Relaxed crystal structures

Cs5Nb2S4Br9 (Immm), relaxed in r2SCAN+rVV10:
{"group": "Immm", "cell": {"a": 7.422, "b": 10.999, "c": 16.467}, "sites": [["Cs", "2a", 0, 0, 0], ["Cs", "8l", 0, 0.2754, 0.3409], ["Nb", "4j", 0.5, 0, 0.4122], ["S", "8n", 0.2389, 0.4085, 0], ["Br", "2b", 0, 0.5, 0.5], ["Br", "8l", 0, 0.2524, 0.1282], ["Br", "8m", 0.2547, 0, 0.2914]]}

CsNbBr6 (C2/c), relaxed in r2SCAN+rVV10:
{"group": "C2/c", "cell": {"a": 12.635, "b": 6.555, "c": 12.785, "beta": 101.39}, "sites": [["Cs", "4e", 0, 0.0956, 0.25], ["Nb", "4c", 0.25, 0.25, 0], ["Br", "8f", 0.2136, 0.415, 0.1683], ["Br", "8f", 0.3514, 0.5655, 0.9634], ["Br", "8f", 0.4239, 0.1001, 0.1044]]}

WXeBr6 (C2/c), no spin, relaxed in r2SCAN+rVV10:
{"group": "C2/c", "cell": {"a": 12.733, "b": 6.484, "c": 12.971, "beta": 100.67}, "sites": [["Xe", "4e", 0, 0.1042, 0.25], ["W", "4c", 0.25, 0.25, 0], ["Br", "8f", 0.2155, 0.4131, 0.1616], ["Br", "8f", 0.3453, 0.5615, 0.9606], ["Br", "8f", 0.4185, 0.1058, 0.0968]]}

Cs2NbBr6 (I4/mmm), relaxed in r2SCAN+rVV10:
{"group": "I4/mmm", "cell": {"a": 7.717, "c": 10.293}, "sites": [["Cs", "4d", 0, 0.5, 0.25], ["Nb", "2a", 0, 0, 0], ["Br", "4e", 0, 0, 0.2474], ["Br", "8h", 0.2387, 0.2387, 0]]}

GaNbBr8 (Pmmn), relaxed in r2SCAN+rVV10:
{"group": "Pmmn", "origin": 2, "cell": {"a": 8.569, "b": 8.081, "c": 9.185}, "sites": [["Nb", "2a", 0.25, 0.25, 0.2154], ["Ga", "2a", 0.25, 0.25, 0.6224], ["Br", "4f", 0.5351, 0.25, 0.2555], ["Br", "4e", 0.25, 0.4801, 0.0505], ["Br", "4e", 0.25, 0.4734, 0.4507], ["Br", "4f", 0.4752, 0.25, 0.756]]}

GaNbBr8 (Cmcm), no spin, relaxed in r2SCAN+rVV10:
{"group": "Cmcm", "cell": {"a": 8.199, "b": 17.979, "c": 8.577}, "sites": [["Nb", "4c", 0, 0.1081, 0.25], ["Ga", "4c", 0, 0.3155, 0.25], ["Br", "8f", 0, 0.1308, 0.5335], ["Br", "8g", 0.2255, 0.0234, 0.25], ["Br", "8g", 0.2217, 0.2284, 0.25], ["Br", "8f", 0, 0.3849, 0.4736]]}

NbXeBr5 (P-1), relaxed in r2SCAN+rVV10:
{"group": "P-1", "cell": {"a": 7.712, "b": 12.272, "c": 6.118, "alpha": 89.95, "beta": 90.77, "gamma": 123.11}, "sites": [["Nb", "2i", 0.0067, 0.1723, -0.0007], ["Br", "2i", 0.8412, 0.9473, 0.228], ["Br", "2i", 0.8382, 0.2391, 0.2459], ["Br", "2i", 0.817, 0.6429, 0.2436], ["Br", "2i", 0.3175, 0.2567, 0.2397], ["Br", "2i", 0.3023, 0.9489, 0.2439], ["Xe", "2i", 0.2829, 0.6019, 0.2645]]}

NbKrBr5 (P-1), no spin, relaxed in r2SCAN+rVV10:
{"group": "P-1", "cell": {"a": 7.551, "b": 11.403, "c": 6.13, "alpha": 90.03, "beta": 91.08, "gamma": 120.55}, "sites": [["Nb", "2i", -0.0001, 0.183, -0.002], ["Br", "2i", 0.8437, 0.9483, 0.2283], ["Br", "2i", 0.8318, 0.2605, 0.2434], ["Br", "2i", 0.8326, 0.6255, 0.2463], ["Br", "2i", 0.3106, 0.266, 0.2374], ["Br", "2i", 0.3079, 0.9426, 0.2438], ["Kr", "2i", 0.3267, 0.6114, 0.2685]]}

NbXeBr5 (P-1), relaxed in r2SCAN+rVV10:
{"group": "P-1", "cell": {"a": 7.84, "b": 11.677, "c": 7.396, "alpha": 123.35, "beta": 75.49, "gamma": 120.87}, "sites": [["Nb", "2i", -0.0031, 0.1812, 0.0076], ["Br", "2i", 0.8539, 0.0255, 0.2257], ["Br", "2i", 0.8393, 0.3434, 0.2478], ["Br", "2i", 0.8445, 0.7187, 0.2359], ["Br", "2i", 0.298, 0.3484, 0.2531], ["Br", "2i", 0.3081, 0.0267, 0.2279], ["Xe", "2i", 0.3376, 0.7084, 0.2551]]}

NbKrBr5 (P-1), relaxed in r2SCAN+rVV10:
{"group": "P-1", "cell": {"a": 7.574, "b": 11.311, "c": 7.222, "alpha": 122.01, "beta": 75.92, "gamma": 120.26}, "sites": [["Nb", "2i", 0.0006, 0.1867, 0.0026], ["Br", "2i", 0.8457, 0.0235, 0.2271], ["Br", "2i", 0.8344, 0.3486, 0.2476], ["Br", "2i", 0.8331, 0.7027, 0.2388], ["Br", "2i", 0.308, 0.3499, 0.2489], ["Br", "2i", 0.3079, 0.0202, 0.2381], ["Kr", "2i", 0.3365, 0.7054, 0.2613]]}

NbXeIBr4 (P-1), no spin, relaxed in r2SCAN+rVV10:
{"group": "P-1", "cell": {"a": 7.941, "b": 11.563, "c": 7.674, "alpha": 123.52, "beta": 75.94, "gamma": 120.01}, "sites": [["Nb", "2i", -0.0055, 0.1805, 0.0021], ["Br", "2i", 0.8617, 0.0334, 0.2216], ["I", "2i", 0.8284, 0.3624, 0.2527], ["Br", "2i", 0.8556, 0.7249, 0.2389], ["Br", "2i", 0.2962, 0.3479, 0.2306], ["Br", "2i", 0.305, 0.0298, 0.2237], ["Xe", "2i", 0.3596, 0.7276, 0.2741]]}

NbKr2Br5 (P-1), no spin, relaxed in r2SCAN+rVV10:
{"group": "P-1", "cell": {"a": 10.006, "b": 10.009, "c": 7.314, "alpha": 60.02, "beta": 84.65, "gamma": 60.4}, "sites": [["Nb", "2i", 0.1576, 0.0825, -0.0042], ["Br", "2i", 0.9469, 0.0106, 0.2276], ["Br", "2i", 0.213, 0.152, 0.2427], ["Br", "2i", 0.6709, 0.8673, 0.2537], ["Br", "2i", 0.3503, 0.7551, 0.2249], ["Br", "2i", 0.0694, 0.6092, 0.2363], ["Kr", "2i", 0.7887, 0.4405, 0.2525], ["Kr", "2i", 0.5027, 0.2992, 0.2607]]}

NbKrIBr4 (P-1), relaxed in r2SCAN+rVV10:
{"group": "P-1", "cell": {"a": 7.724, "b": 11.444, "c": 7.463, "alpha": 122.74, "beta": 76.04, "gamma": 120.58}, "sites": [["Nb", "2i", 0.0004, 0.1865, 0.0064], ["Br", "2i", 0.8493, 0.0206, 0.2193], ["Br", "2i", 0.8356, 0.3456, 0.2515], ["I", "2i", 0.8244, 0.6899, 0.2403], ["Br", "2i", 0.3031, 0.3518, 0.2524], ["Br", "2i", 0.3073, 0.0211, 0.2285], ["Kr", "2i", 0.343, 0.7231, 0.2798]]}
